Relaxed surfaces of GeHfTe (P4/nmm)

Miller indices refer to the conventional cell with roughly a = 3.9 Å, c = 8.5 Å. A slab's termination, or an adsorbate's site, needn't be the most stable one. Unless it was free, the lattice is the bulk crystal's, which may come from another functional.

A (001) slab (4 Ge, 4 Hf and 4 Te atoms), relaxed in r2SCAN+rVV10:
12
Lattice="3.8663 0 0 0 3.8663 0 0 0 29.9047" pbc="T T F"
Te 2.9 2.9 7.353
Hf 0.967 0.967 8.638
Ge 2.9 0.967 10.712
Ge 0.967 2.9 10.712
Hf 2.9 2.9 12.81
Te 0.967 0.967 13.929
Te 2.9 2.9 15.976
Hf 0.967 0.967 17.094
Ge 2.9 0.967 19.193
Ge 0.967 2.9 19.193
Hf 2.9 2.9 21.266
Te 0.967 0.967 22.552
